Relaxed crystal structures

Sr2VO4 (Pna21), relaxed in r2SCAN+U:
{"group": "Pna2_1", "cell": {"a": 14.03, "b": 5.805, "c": 10.136}, "sites": [["Sr", "4a", 0.0493, 0.2311, 0], ["Sr", "4a", 0.1205, 0.1903, 0.3569], ["Sr", "4a", 0.1301, 0.7292, 0.778], ["Sr", "4a", 0.2049, 0.6919, 0.1333], ["V", "4a", 0.0283, 0.2754, 0.6471], ["V", "4a", 0.2227, 0.6974, 0.4886], ["O", "4a", 0.0273, 0.4695, 0.2174], ["O", "4a", 0.012, 0.0647, 0.7693], ["O", "4a", 0.046, 0.7837, 0.0047], ["O", "4a", 0.1384, 0.3854, 0.5845], ["O", "4a", 0.1222, 0.8641, 0.5362], ["O", "4a", 0.2089, 0.4501, 0.9251], ["O", "4a", 0.1992, 1.14, 0.1315], ["O", "4a", 0.2426, 0.5074, 0.3535]]}

LuVO4 (I41/amd), relaxed in r2SCAN+U:
{"group": "I4_1/amd", "origin": 2, "cell": {"a": 7.015, "c": 6.219}, "sites": [["Lu", "4a", 0, 0.75, 0.125], ["V", "4b", 0, 0.25, 0.375], ["O", "16h", 0, 0.4369, 0.1994]]}

Ta2VO6 (P42/mnm), relaxed in r2SCAN+U:
{"group": "P4_2/mnm", "cell": {"a": 4.778, "c": 9.15}, "sites": [["V", "2a", 0, 0, 0], ["Ta", "4e", 0, 0, 0.3306], ["O", "4f", 0.313, 0.313, 0], ["O", "8j", 0.2951, 0.2951, 0.3233]]}

IrVO4 (I41md), relaxed in r2SCAN+U:
{"group": "I4_1md", "cell": {"a": 6.342, "c": 6.137}, "sites": [["V", "4a", 0, 0, 0.015], ["Ir", "4a", 0, 0, 0.5194], ["O", "8b", 0, 0.3004, 0.0225], ["O", "8b", 0, 0.3057, 0.5147]]}

IrVO4 (I41md), no spin, relaxed in r2SCAN+U:
{"group": "I4_1md", "cell": {"a": 6.54, "c": 5.769}, "sites": [["V", "4a", 0, 0, 0.015], ["Ir", "4a", 0, 0, 0.4911], ["O", "8b", 0, 0.3103, 0.014], ["O", "8b", 0, 0.2958, 0.4771]]}

HfVO3 (R-3), relaxed in r2SCAN+U:
{"group": "R-3", "cell": {"a": 5.353, "c": 14.322}, "sites": [["V", "6c", 0, 0, 0.3486], ["Hf", "6c", 0, 0, 0.1444], ["O", "18f", 0.3052, 0.0118, 0.2476]]}

HfVO3 (R3c), relaxed in r2SCAN+U:
{"group": "R3c", "cell": {"a": 5.3, "c": 14.443}, "sites": [["Hf", "6a", 0, 0, 0], ["V", "6a", 0, 0, 0.2016], ["O", "18b", 0.0124, 0.3086, 0.102]]}

LuTaV2O6 (R3), relaxed in r2SCAN+U:
{"group": "R3", "cell": {"a": 5.308, "c": 14.493}, "sites": [["Lu", "3a", 0, 0, 0], ["Ta", "3a", 0, 0, 0.5058], ["V", "3a", 0, 0, 0.2042], ["V", "3a", 0, 0, 0.7046], ["O", "9b", 0.0208, 0.33, 0.1096], ["O", "9b", 0.7142, 1.0057, 0.6022]]}

Ba2VWO6 (Fm-3m), relaxed in r2SCAN+U:
{"group": "Fm-3m", "cell": {"a": 8.113}, "sites": [["Ba", "8c", 0.25, 0.25, 0.25], ["V", "4a", 0, 0, 0], ["W", "4b", 0.5, 0.5, 0.5], ["O", "24e", 0.261, 0, 0]]}

HfVO3 (R3c), relaxed in HSE06:
{"group": "R3c", "cell": {"a": 5.293, "c": 14.439}, "sites": [["Hf", "6a", 0, 0, 0], ["V", "6a", 0, 0, 0.2008], ["O", "18b", 0.0118, 0.3082, 0.1016]]}

HfVO3 (Pna21), relaxed in r2SCAN+U:
{"group": "Pna2_1", "cell": {"a": 5.494, "b": 5.354, "c": 7.683}, "sites": [["Hf", "4a", 0.0296, 0.5009, 0.11], ["V", "4a", 0.9665, 0.9994, 0.8901], ["O", "4a", 0.0931, 0.3679, 0.8439], ["O", "4a", 0.8875, 0.1481, 0.1445], ["O", "4a", 0.2535, 0.7962, 0.002]]}

HfVO3 (Cmcm), relaxed in r2SCAN+U:
{"group": "Cmcm", "cell": {"a": 3.281, "b": 12.477, "c": 5.509}, "sites": [["Hf", "4c", 0, 0.3002, 0.25], ["V", "4a", 0, 0, 0], ["O", "4c", 0, 0.4688, 0.25], ["O", "8f", 0, 0.1718, 0.5067]]}
